Relaxed crystal structures

NaAu4Ga2 (P21/c), relaxed in r2SCAN+rVV10:
{"group": "P2_1/c", "cell": {"a": 8.199, "b": 7.34, "c": 9.247, "beta": 115.14}, "sites": [["Na", "4e", 0.2121, 0.0452, 0.1759], ["Au", "4e", 0.1478, 0.7202, 0.9257], ["Au", "4e", 0.168, 0.1033, 0.8419], ["Au", "4e", 0.3643, 0.1046, 0.5388], ["Au", "4e", 0.3787, 0.6486, 0.2673], ["Ga", "4e", -0.0005, 0.1282, 0.3858], ["Ga", "4e", 0.4851, 0.6712, 0.5852]]}

AuGa (Pnma), relaxed in r2SCAN+rVV10:
{"group": "Pnma", "cell": {"a": 6.09, "b": 3.615, "c": 6.334}, "sites": [["Au", "4c", 0.0056, 0.25, 0.187], ["Ga", "4c", 0.1776, 0.25, 0.5747]]}

BaAu2Ga2 (I4/mmm), relaxed in r2SCAN+rVV10:
{"group": "I4/mmm", "cell": {"a": 4.55, "c": 10.973}, "sites": [["Ba", "2a", 0, 0, 0], ["Ga", "4d", 0, 0.5, 0.25], ["Au", "4e", 0, 0, 0.368]]}

CsAu9Ga16 (P4/mmm), relaxed in r2SCAN+rVV10:
{"group": "P4/mmm", "cell": {"a": 4.385, "c": 27.216}, "sites": [["Cs", "1a", 0, 0, 0], ["Au", "2h", 0.5, 0.5, 0.0751], ["Ga", "4i", 0, 0.5, 0.1216], ["Au", "2g", 0, 0, 0.1758], ["Ga", "4i", 0, 0.5, 0.2299], ["Au", "2h", 0.5, 0.5, 0.2844], ["Ga", "4i", 0, 0.5, 0.3385], ["Au", "2g", 0, 0, 0.3927], ["Ga", "4i", 0, 0.5, 0.4461], ["Au", "1d", 0.5, 0.5, 0.5]]}

CsAu5Ga8 (P4/mmm), relaxed in r2SCAN+rVV10:
{"group": "P4/mmm", "cell": {"a": 4.379, "c": 31.269}, "sites": [["Au", "1c", 0.5, 0.5, 0], ["Cs", "2g", 0, 0, 0.062], ["Au", "2h", 0.5, 0.5, 0.1297], ["Ga", "4i", 0, 0.5, 0.1697], ["Au", "2g", 0, 0, 0.217], ["Ga", "4i", 0, 0.5, 0.2644], ["Au", "2h", 0.5, 0.5, 0.3119], ["Ga", "4i", 0, 0.5, 0.3591], ["Au", "2g", 0, 0, 0.4063], ["Ga", "4i", 0, 0.5, 0.453], ["Au", "1d", 0.5, 0.5, 0.5]]}

CsAu5Ga8 (Cmmm), relaxed in r2SCAN+rVV10:
{"group": "Cmmm", "cell": {"a": 8.764, "b": 61.542, "c": 4.4}, "sites": [["Cs", "8p", 0.2176, 0.2196, 0], ["Au", "2c", 0.5, 0, 0.5], ["Au", "2d", 0, 0, 0.5], ["Au", "4j", 0, 0.0958, 0.5], ["Au", "4j", 0, 0.1833, 0.5], ["Au", "4j", 0, 0.2619, 0.5], ["Au", "4j", 0, 0.3079, 0.5], ["Au", "4j", 0, 0.4053, 0.5], ["Au", "8p", 0.2406, 0.3568, 0], ["Au", "8p", 0.2491, 0.0476, 0], ["Ga", "4i", 0, 0.0239, 0], ["Ga", "4i", 0, 0.0719, 0], ["Ga", "4i", 0, 0.1197, 0], ["Ga", "4i", 0, 0.1648, 0], ["Ga", "4i", 0, 0.3303, 0], ["Ga", "4i", 0, 0.3815, 0], ["Ga", "4i", 0, 0.4288, 0], ["Ga", "4i", 0, 0.4761, 0], ["Ga", "8q", 0.2336, 0.3329, 0.5], ["Ga", "8q", 0.248, 0.3805, 0.5], ["Ga", "8q", 0.2473, 0.0714, 0.5], ["Ga", "8q", 0.2497, 0.024, 0.5]]}

KAu4Ga6 (I4/mmm), relaxed in r2SCAN:
{"group": "I4/mmm", "cell": {"a": 4.449, "c": 22.722}, "sites": [["K", "2a", 0, 0, 0], ["Au", "4e", 0, 0, 0.4378], ["Au", "4e", 0, 0, 0.1859], ["Ga", "8g", 0, 0.5, 0.1215], ["Ga", "4d", 0, 0.5, 0.25]]}

CsAu4Ga4 (I4/m), relaxed in r2SCAN:
{"group": "I4/m", "cell": {"a": 9.06, "c": 4.84}, "sites": [["Cs", "2b", 0, 0, 0.5], ["Au", "8h", 0.3072, 0.1708, 0], ["Ga", "8h", 0.382, 0.894, 0]]}

KAu5Ga8 (P-3m1), relaxed in r2SCAN:
{"group": "P-3m1", "cell": {"a": 4.306, "c": 18.606}, "sites": [["K", "1a", 0, 0, 0], ["Au", "2d", "1/3", "2/3", 0.1305], ["Ga", "2d", "2/3", "1/3", 0.1595], ["Ga", "2d", "1/3", "2/3", 0.269], ["Au", "2d", "2/3", "1/3", 0.3061], ["Ga", "2c", 0, 0, 0.3594], ["Ga", "2d", "2/3", "1/3", 0.4494], ["Au", "1b", 0, 0, 0.5]]}

KAu8Ga14 (P-3m1), relaxed in r2SCAN+rVV10:
{"group": "P-3m1", "cell": {"a": 4.29, "c": 28.892}, "sites": [["K", "1a", 0, 0, 0], ["Au", "2d", "1/3", "2/3", 0.0819], ["Ga", "2d", "2/3", "1/3", 0.1007], ["Ga", "2d", "1/3", "2/3", 0.1706], ["Au", "2d", "2/3", "1/3", 0.1944], ["Ga", "2c", 0, 0, 0.2273], ["Ga", "2d", "2/3", "1/3", 0.2863], ["Au", "2c", 0, 0, 0.3179], ["Ga", "2d", "1/3", "2/3", 0.3484], ["Ga", "2c", 0, 0, 0.4084], ["Au", "2d", "1/3", "2/3", 0.4397], ["Ga", "2d", "2/3", "1/3", 0.4692]]}

KAu8Ga14 (P-3m1), relaxed in r2SCAN:
{"group": "P-3m1", "cell": {"a": 4.314, "c": 29.077}, "sites": [["K", "1a", 0, 0, 0], ["Au", "2d", "1/3", "2/3", 0.083], ["Ga", "2d", "2/3", "1/3", 0.1016], ["Ga", "2d", "1/3", "2/3", 0.1715], ["Au", "2d", "2/3", "1/3", 0.1952], ["Ga", "2c", 0, 0, 0.228], ["Ga", "2d", "2/3", "1/3", 0.2868], ["Au", "2c", 0, 0, 0.3184], ["Ga", "2d", "1/3", "2/3", 0.3487], ["Ga", "2c", 0, 0, 0.4087], ["Au", "2d", "1/3", "2/3", 0.4398], ["Ga", "2d", "2/3", "1/3", 0.4692]]}

KAu8Ga14 (I4/mmm), relaxed in r2SCAN+rVV10:
{"group": "I4/mmm", "cell": {"a": 4.36, "c": 46.748}, "sites": [["K", "2a", 0, 0, 0], ["Au", "4e", 0, 0, 0.4701], ["Au", "4e", 0, 0, 0.0915], ["Au", "4e", 0, 0, 0.3451], ["Au", "4e", 0, 0, 0.2184], ["Ga", "8g", 0, 0.5, 0.0599], ["Ga", "8g", 0, 0.5, 0.123], ["Ga", "8g", 0, 0.5, 0.1866], ["Ga", "4d", 0, 0.5, 0.25]]}

KAu8Ga14 (I4mm), relaxed in r2SCAN+rVV10:
{"group": "I4mm", "cell": {"a": 4.345, "c": 46.699}, "sites": [["K", "2a", 0, 0, -0.0024], ["Au", "2a", 0, 0, 0.5256], ["Ga", "4b", 0, 0.5, 0.0569], ["Au", "2a", 0, 0, 0.089], ["Ga", "4b", 0, 0.5, 0.1204], ["Au", "2a", 0, 0, 0.6526], ["Ga", "4b", 0, 0.5, 0.1845], ["Au", "2a", 0, 0, 0.2162], ["Ga", "4b", 0, 0.5, 0.2481], ["Au", "2a", 0, 0, 0.7801], ["Ga", "4b", 0, 0.5, 0.3117], ["Au", "2a", 0, 0, 0.3437], ["Ga", "4b", 0, 0.5, 0.3759], ["Ga", "2a", 0, 0, 0.9078], ["Au", "4b", 0, 0.5, 0.439], ["Ga", "2a", 0, 0, 0.4701]]}

KAu11Ga20 (P-3m1), relaxed in r2SCAN+rVV10:
{"group": "P-3m1", "cell": {"a": 4.296, "c": 39.312}, "sites": [["K", "1a", 0, 0, 0], ["Au", "2d", "1/3", "2/3", 0.0602], ["Ga", "2d", "2/3", "1/3", 0.0736], ["Ga", "2d", "1/3", "2/3", 0.1253], ["Au", "2d", "2/3", "1/3", 0.1425], ["Ga", "2c", 0, 0, 0.1666], ["Ga", "2d", "2/3", "1/3", 0.21], ["Au", "2c", 0, 0, 0.2331], ["Ga", "2d", "1/3", "2/3", 0.2553], ["Ga", "2c", 0, 0, 0.2996], ["Au", "2d", "1/3", "2/3", 0.3224], ["Ga", "2d", "2/3", "1/3", 0.344], ["Ga", "2d", "1/3", "2/3", 0.3892], ["Au", "2d", "2/3", "1/3", 0.4109], ["Ga", "2c", 0, 0, 0.4331], ["Ga", "2d", "2/3", "1/3", 0.4778], ["Au", "1b", 0, 0, 0.5]]}

KAu11Ga20 (P4/mmm), relaxed in r2SCAN+rVV10:
{"group": "P4/mmm", "cell": {"a": 4.325, "c": 32.743}, "sites": [["K", "1a", 0, 0, 0], ["Au", "2h", 0.5, 0.5, 0.0428], ["Ga", "4i", 0, 0.5, 0.0868], ["Au", "2g", 0, 0, 0.1326], ["Ga", "4i", 0, 0.5, 0.1787], ["Au", "2h", 0.5, 0.5, 0.2247], ["Ga", "4i", 0, 0.5, 0.2707], ["Au", "2g", 0, 0, 0.3166], ["Ga", "4i", 0, 0.5, 0.3626], ["Au", "2h", 0.5, 0.5, 0.4086], ["Ga", "4i", 0, 0.5, 0.4541], ["Au", "1b", 0, 0, 0.5]]}

KAu11Ga20 (P4mm), relaxed in r2SCAN+rVV10:
{"group": "P4mm", "cell": {"a": 4.326, "c": 32.559}, "sites": [["K", "1a", 0, 0, 0.0003], ["Au", "1b", 0.5, 0.5, 0.0402], ["Ga", "2c", 0.5, 0, 0.0858], ["Au", "1a", 0, 0, 0.1323], ["Ga", "2c", 0.5, 0, 0.1779], ["Au", "1b", 0.5, 0.5, 0.2244], ["Ga", "2c", 0.5, 0, 0.2704], ["Au", "1a", 0, 0, 0.3166], ["Ga", "2c", 0.5, 0, 0.3627], ["Au", "1b", 0.5, 0.5, 0.409], ["Ga", "2c", 0.5, 0, 0.4547], ["Au", "1a", 0, 0, 0.5008], ["Ga", "2c", 0.5, 0, 0.547], ["Au", "1b", 0.5, 0.5, 0.5929], ["Ga", "2c", 0.5, 0, 0.6392], ["Au", "1a", 0, 0, 0.6854], ["Ga", "2c", 0.5, 0, 0.7314], ["Au", "1b", 0.5, 0.5, 0.7777], ["Ga", "2c", 0.5, 0, 0.8242], ["Ga", "1a", 0, 0, 0.8706], ["Au", "2c", 0.5, 0, 0.9155], ["Ga", "1b", 0.5, 0.5, 0.9604]]}
